Relaxed structures from a DFT study of P on Al's site in GaAl7N8 (Cm)

They can include metastable forms and reference structures, such as a clean host or a free molecule. Learned potentials proposed many of the starting structures, and made any amorphous part.

A periodic cell (Al27Ga4N32P, charge -2), relaxed in DD-RSH-CAM:
64
Lattice="-5.0094 -6.2314 -5.3961 5.0094 -6.2314 5.3961 -5.0098 -6.2314 5.3975" pbc="T T T"
Al -4.972 -7.779 -2.655
N -4.399 -9.406 -1.879
Al -2.516 -9.331 -1.835
Al -2.458 -6.256 -1.792
Al -2.327 -3.136 -1.803
N -4.22 -6.544 -1.615
N -1.948 -12.426 0.008
N -6.951 -9.312 -0.007
Ga -5.014 -9.306 -0.047
N -1.948 -9.328 -0.037
Al -4.966 -6.255 -0.02
Ga -0.002 -6.219 0.006
N -1.894 -3.098 0.05
Ga 0.022 -12.419 0.061
Al -0.021 -9.312 0.079
N -1.923 -6.215 0.05
Al -0.007 -3.08 0.052
N -4.511 -10.945 0.775
Al -7.367 -10.901 0.941
Al -2.624 -10.868 0.869
N 0.77 -10.819 0.902
Al -2.532 -7.779 0.902
N 0.663 -7.769 0.899
Al -2.504 -4.665 0.915
N 0.632 -4.621 0.913
N 0.624 -1.562 0.945
N -4.411 -7.774 0.991
P -0.107 -10.378 2.432
Al -0.03 -7.875 2.628
N -6.876 -14.055 2.65
Al -5.014 -14.059 2.69
N -1.894 -14.005 2.706
N -6.778 -10.928 2.72
Al -4.736 -10.92 2.696
N -2.721 -10.886 2.684
N -1.947 -7.753 2.711
Al -5.02 -7.737 2.741
N -1.905 -4.653 2.71
Al -0.001 -4.704 2.687
N 0.578 -6.276 3.548
N -4.424 -15.588 3.616
Al -2.523 -15.558 3.605
N -4.454 -12.578 3.604
Al -2.547 -12.454 3.59
Al -2.617 -9.308 3.573
N 0.812 -9.293 3.553
N -4.398 -6.181 3.6
Al -2.507 -6.205 3.6
Al 2.48 -6.23 3.583
N -4.52 -9.238 3.68
Ga 0.036 -9.378 5.345
N -1.931 -9.343 5.348
Al -0.018 -6.264 5.337
N -1.883 -12.442 5.377
N -1.906 -6.247 5.38
Al -2.478 -13.988 6.295
Al -2.484 -10.898 6.272
N 0.613 -10.939 6.328
Al -2.493 -7.789 6.288
N 0.622 -7.77 6.29
Al 2.513 -7.765 6.314
N -1.882 -13.983 8.092
N -1.907 -10.908 8.08
Al -0.009 -10.888 8.11

A periodic cell (Al27Ga4N32P, charge -3, net moment 1 μB), relaxed in DD-RSH-CAM:
64
Lattice="-5.0094 -6.2314 -5.3961 5.0094 -6.2314 5.3961 -5.0098 -6.2314 5.3975" pbc="T T T"
Al -5.048 -7.713 -2.715
N -4.389 -9.313 -1.884
Al -2.496 -9.316 -1.823
Al -2.336 -6.212 -1.788
Al -2.406 -3.085 -1.795
N -4.15 -6.468 -1.632
Ga -5.017 -9.297 -0.051
N -6.944 -9.308 -0.012
N -1.907 -9.331 -0.017
Al 0.009 -3.074 0.036
Ga 0.002 -12.408 0.06
N -1.892 -6.218 0.055
N -1.863 -3.118 0.051
N -4.482 -10.919 0.775
Al -2.59 -10.888 0.845
Al -7.459 -10.89 0.924
N -4.373 -7.754 0.948
Al -2.487 -7.784 0.917
N 0.62 -7.817 0.931
Al -2.487 -4.66 0.919
N 0.637 -4.614 0.923
N 0.64 -1.563 0.934
N -2.651 -10.817 2.645
N -1.959 -14.097 2.692
N -6.857 -14.026 2.685
Al -4.981 -14.02 2.694
N -6.79 -10.887 2.708
Al -4.717 -10.876 2.683
N -1.884 -7.779 2.713
Al 0.04 -7.772 2.719
Al -5.005 -7.742 2.709
N -1.901 -4.672 2.717
Al 0 -4.627 2.692
P -0.282 -11.517 3.032
Al -2.461 -12.442 3.547
N -4.434 -15.571 3.579
Al -2.546 -15.595 3.609
N -4.416 -12.524 3.61
Al -2.575 -9.301 3.608
N -4.384 -6.213 3.554
Al -2.499 -6.224 3.609
N 0.588 -6.153 3.552
Al 2.481 -6.238 3.576
N -4.484 -9.227 3.669
N 0.853 -8.987 3.718
Ga 0.02 -9.365 5.311
Al -4.987 -15.583 5.405
Ga -4.971 -12.457 5.423
N -1.916 -12.473 5.427
Al 0.017 -12.437 5.415
N -1.952 -9.337 5.393
N -1.889 -6.25 5.388
Al -0.003 -6.245 5.351
N 3.037 -6.228 5.377
N -4.253 -17.067 6.099
Al -2.503 -14.018 6.309
Al -2.485 -10.899 6.291
N 0.632 -10.92 6.337
Al -2.483 -7.776 6.31
Al 2.474 -7.796 6.29
N 0.6 -7.73 6.333
N -1.852 -13.969 8.064
N -1.897 -10.894 8.095
Al 0.005 -10.896 8.11

A periodic cell (Al27Ga4N32P, charge -4), relaxed in DD-RSH-CAM:
64
Lattice="-5.0094 -6.2314 -5.3961 5.0094 -6.2314 5.3961 -5.0098 -6.2314 5.3975" pbc="T T T"
Al -5.071 -7.696 -2.706
N -4.397 -9.329 -1.899
Al -2.506 -9.326 -1.83
Al -2.345 -6.228 -1.803
Al -2.411 -3.112 -1.797
N -4.125 -6.507 -1.629
Ga -5.008 -9.303 -0.061
N -6.925 -9.311 -0.021
N -1.915 -9.348 -0.024
N -1.887 -6.235 0.05
N -1.87 -3.149 0.048
Al -0.003 -3.085 0.036
Ga -0.001 -12.412 0.061
N -4.484 -10.941 0.758
Al -2.585 -10.908 0.849
Al -7.437 -10.911 0.887
N 0.599 -7.853 0.929
N -4.386 -7.762 0.934
Al -2.505 -7.795 0.905
Al -2.504 -4.688 0.913
N 0.618 -4.625 0.923
N 0.629 -1.574 0.934
N -2.686 -10.831 2.641
N -1.98 -14.146 2.681
N -6.855 -14.045 2.673
Al -4.981 -14.024 2.676
N -6.789 -10.905 2.69
Al -4.707 -10.899 2.678
Al -5.016 -7.768 2.689
N -1.899 -7.799 2.708
Al 0.023 -7.795 2.713
N -1.919 -4.701 2.716
Al -0.019 -4.639 2.688
P -0.361 -11.513 3.063
N -4.454 -15.571 3.537
N -4.404 -6.249 3.525
N 0.581 -6.165 3.533
Al -2.571 -15.625 3.614
N -4.412 -12.543 3.61
Al -2.409 -12.459 3.575
Al -2.586 -9.322 3.603
Al 2.473 -6.266 3.572
Al -2.526 -6.244 3.612
N -4.495 -9.243 3.669
N 0.869 -8.951 3.745
Al -0.047 -12.433 5.344
Ga 0.001 -9.402 5.297
Al 0.002 -6.272 5.334
Al -4.991 -15.604 5.368
Ga -4.967 -12.479 5.42
N -1.974 -9.362 5.396
N -1.874 -6.292 5.374
N 3.029 -6.251 5.375
N -1.983 -12.51 5.499
N -4.16 -17.076 5.882
Al -2.524 -14.057 6.329
Al -2.508 -10.923 6.308
N 0.616 -10.947 6.325
Al -2.491 -7.794 6.308
Al 2.462 -7.826 6.287
N 0.593 -7.745 6.321
N -1.86 -14.002 8.073
N -1.908 -10.91 8.105
Al -0.004 -10.918 8.1

A periodic cell (Al27Ga4N32P, charge +1, net moment 1 μB), relaxed in DD-RSH-CAM:
64
Lattice="-5.0094 -6.2314 -5.3961 5.0094 -6.2314 5.3961 -5.0098 -6.2314 5.3975" pbc="T T T"
Al -5.01 -7.824 -2.736
N -4.397 -6.188 -1.913
Al -7.523 -9.362 -1.792
N -4.385 -9.339 -1.835
Al -2.482 -9.346 -1.81
Al -2.458 -6.236 -1.83
Al -2.434 -3.115 -1.824
Ga -0.022 -12.473 0.049
N -6.936 -12.446 0.023
N -6.996 -9.367 0.02
Ga -5.026 -9.34 0
N -1.906 -9.341 0
N -1.958 -6.23 -0.023
N -1.901 -3.116 -0.018
Al -0.015 -9.337 0.057
Al -2.505 -10.902 0.849
N -4.387 -10.935 0.909
Al -2.515 -7.779 0.89
N 0.614 -7.805 0.911
N -4.409 -7.721 0.888
Al -2.487 -4.671 0.902
N 0.611 -4.643 0.911
N 0.617 -1.604 0.905
Al -7.522 -10.91 0.963
N 0.519 -10.878 1.206
N -6.889 -14.026 2.693
Al -4.99 -14.042 2.695
N -1.897 -14.034 2.694
N -6.873 -10.91 2.71
Al -4.987 -10.908 2.683
N -1.802 -10.903 2.651
Al -4.992 -7.764 2.69
N -1.9 -7.786 2.693
Al -0.004 -7.762 2.665
N -1.892 -4.67 2.7
Al 0.008 -4.672 2.698
P -0.068 -10.9 2.906
N -4.362 -12.462 3.531
N 0.639 -9.393 3.457
N -4.419 -15.599 3.648
Al -2.482 -12.49 3.595
N -4.396 -9.348 3.569
Al -2.509 -9.322 3.593
N -4.386 -6.213 3.608
Al -2.487 -6.218 3.607
N 0.591 -6.243 3.597
Al 2.501 -6.234 3.583
Ga -5.007 -12.456 5.374
N -1.909 -12.466 5.383
Al -0.012 -12.403 5.37
Al -4.997 -9.355 5.379
Ga -0.018 -9.397 5.372
N -1.962 -9.344 5.38
Al -0.003 -6.238 5.4
N 3.051 -6.238 5.389
Al -2.5 -14.016 6.3
Al -2.505 -10.907 6.292
N 0.633 -10.933 6.334
Al -2.497 -7.789 6.3
N 0.605 -7.79 6.291
Al 2.497 -7.804 6.287
N -1.883 -14.011 8.09
N -1.901 -10.91 8.089
Al 0.002 -10.907 8.113
